Relaxed structures: I4/mmm In(101) on P6/mmm VB2(10-11)

5 cells of In(101) on 4 of VB2(10-11), with [10-1] along [1-210]; the film is strained by +3.6% and −4.0% in the plane and +0.9% along its normal. The learned potential PET-MAD placed the film on the substrate, for up to three pairs of terminations. DFT then relaxed up to 6 Å on each side of the interface, with the rest of the substrate held and the rest of the film rigid, and the same atoms of each slab alone.

The interface (48 B, 25 In and 24 V atoms), relaxed in r2SCAN+rVV10:
97
Lattice="5.9712 0 0 -2.9856 7.9332 0 0 0 38.4" pbc="T T F"
B 0.001 1.213 7.519
B 2.987 1.213 7.519
B -1.492 5.179 7.519
B 1.494 5.179 7.519
B 1.493 1.85 7.944
B 4.479 1.85 7.944
V 0 3.562 7.941
V 2.986 3.562 7.941
B 0 5.816 7.944
B 2.986 5.816 7.944
V -1.493 7.529 7.941
V 1.493 7.529 7.941
B 1.493 2.905 9.442
B 4.479 2.905 9.442
B 0 6.872 9.442
B 2.986 6.872 9.442
V 0.001 1.208 9.814
V 2.986 1.208 9.814
V -1.492 5.175 9.814
V 1.494 5.175 9.814
B 0 3.472 10.105
B 2.986 3.472 10.105
B -1.493 7.438 10.105
B 1.493 7.438 10.105
B 1.492 0.622 11.417
B 4.478 0.622 11.417
B 0 4.589 11.417
B 2.985 4.589 11.417
V 1.493 2.877 11.738
V 4.478 2.877 11.738
V 0 6.844 11.738
V 2.986 6.844 11.738
B 0 1.175 12.065
B 2.986 1.175 12.065
B -1.493 5.141 12.065
B 1.493 5.141 12.065
B 0 2.298 13.372
B 2.986 2.298 13.372
B -1.493 6.265 13.372
B 1.493 6.265 13.372
V 1.496 0.6 13.689
V 4.48 0.6 13.688
V 0.002 4.567 13.686
V 2.987 4.568 13.686
B 1.493 2.86 14.021
B 4.479 2.861 14.022
B 0 6.826 14.024
B 2.986 6.827 14.024
B 0.003 0.016 15.34
B 2.986 0.017 15.339
B -1.489 3.984 15.337
B 1.496 3.985 15.33
V 0.001 2.288 15.643
V 2.992 2.29 15.642
V 1.496 6.253 15.646
V -1.49 6.256 15.655
B 1.494 0.588 16.003
B 4.48 0.582 15.996
B 0.004 4.552 15.996
B 2.989 4.554 15.996
B 1.491 1.686 17.412
B 4.479 1.667 17.401
B 0.004 5.634 17.413
B 2.984 5.633 17.418
V 1.498 3.931 17.511
V 4.48 3.925 17.535
V 0.001 7.904 17.533
V 2.98 7.897 17.537
B -0.003 2.282 17.926
B 2.99 2.285 17.914
B -1.491 6.226 17.923
B 1.494 6.209 17.937
In 1.489 0.937 19.982
In 1.517 7.379 20.139
In 4.49 2.521 20.154
In -1.363 5.637 20.27
In 1.568 4.179 20.353
In 0.085 1.109 22.85
In 3.028 2.634 22.899
In 2.967 5.895 22.856
In 0.023 7.412 22.875
In -0.023 4.241 22.985
In 4.14 1.108 25.549
In 1.154 2.694 25.549
In 4.14 4.281 25.549
In 1.154 5.868 25.549
In -1.831 7.454 25.549
In 2.362 1.087 28.201
In -0.624 2.674 28.201
In 2.362 4.261 28.201
In -0.624 5.847 28.201
In 2.362 7.434 28.201
In 0.632 1.085 30.915
In 3.617 2.672 30.915
In 0.632 4.259 30.915
In 3.617 5.845 30.915
In 0.632 7.432 30.915

The slab of P6/mmm VB2(10-11) alone (48 B and 24 V atoms), relaxed in r2SCAN+rVV10:
72
Lattice="5.9712 0 0 -2.9856 7.9332 0 0 0 24" pbc="T T F"
B 0.001 1.213 6.805
B 2.987 1.213 6.805
B -1.492 5.179 6.805
B 1.494 5.179 6.805
B 1.493 1.85 7.23
B 4.479 1.85 7.23
V 0 3.562 7.227
V 2.986 3.562 7.227
B 0 5.816 7.23
B 2.986 5.816 7.23
V -1.493 7.529 7.227
V 1.493 7.529 7.227
B 1.493 2.905 8.728
B 4.479 2.905 8.728
B 0 6.872 8.728
B 2.986 6.872 8.728
V 0.001 1.208 9.1
V 2.986 1.208 9.1
V -1.492 5.175 9.1
V 1.494 5.175 9.1
B 0 3.472 9.39
B 2.986 3.472 9.39
B -1.493 7.438 9.39
B 1.493 7.438 9.39
B 1.492 0.622 10.702
B 4.478 0.622 10.702
B 0 4.589 10.702
B 2.985 4.589 10.702
V 1.493 2.877 11.024
V 4.478 2.877 11.024
V 0 6.844 11.024
V 2.986 6.844 11.024
B 0 1.175 11.351
B 2.986 1.175 11.351
B -1.493 5.141 11.351
B 1.493 5.141 11.351
B 0 2.298 12.658
B 2.986 2.298 12.658
B -1.493 6.265 12.658
B 1.493 6.265 12.658
V 1.496 0.598 12.974
V 4.481 0.598 12.974
V 0.003 4.565 12.974
V 2.988 4.565 12.974
B 1.493 2.861 13.311
B 4.479 2.861 13.311
B 0.001 6.827 13.311
B 2.986 6.827 13.311
B 0.001 0.019 14.618
B 2.987 0.019 14.618
B -1.492 3.985 14.618
B 1.494 3.985 14.618
V 0.002 2.285 14.927
V 2.988 2.285 14.927
V -1.491 6.251 14.927
V 1.495 6.251 14.927
B 1.494 0.595 15.295
B 4.479 0.595 15.295
B 0.001 4.562 15.295
B 2.987 4.562 15.295
B 1.493 1.638 16.82
B 4.478 1.638 16.819
V 1.493 3.904 16.786
V 4.479 3.904 16.786
B 0 5.604 16.819
B 2.985 5.604 16.819
V 0 7.871 16.786
V 2.986 7.871 16.786
B 0.001 2.27 17.197
B 2.986 2.27 17.197
B -1.492 6.237 17.197
B 1.493 6.237 17.197

The strained slab of I4/mmm In(101) alone (25 In atoms), relaxed in r2SCAN+rVV10:
25
Lattice="5.9712 0 0 -2.9856 7.9332 0 0 0 24" pbc="T T F"
In 2.053 1 6.668
In -0.933 2.586 6.666
In 2.054 4.173 6.666
In -0.929 5.759 6.667
In 2.055 7.346 6.669
In 0.236 1.065 9.365
In 3.223 2.652 9.364
In 0.238 4.238 9.364
In 3.223 5.825 9.364
In 0.236 7.412 9.365
In 4.348 1.067 12
In 1.363 2.653 12
In 4.348 4.24 12
In 1.363 5.827 12
In -1.623 7.413 12
In 2.57 1.046 14.652
In -0.416 2.633 14.652
In 2.57 4.22 14.652
In -0.416 5.806 14.652
In 2.57 7.393 14.652
In 0.84 1.044 17.366
In 3.826 2.631 17.366
In 0.84 4.218 17.366
In -2.146 5.804 17.366
In 0.84 7.391 17.366
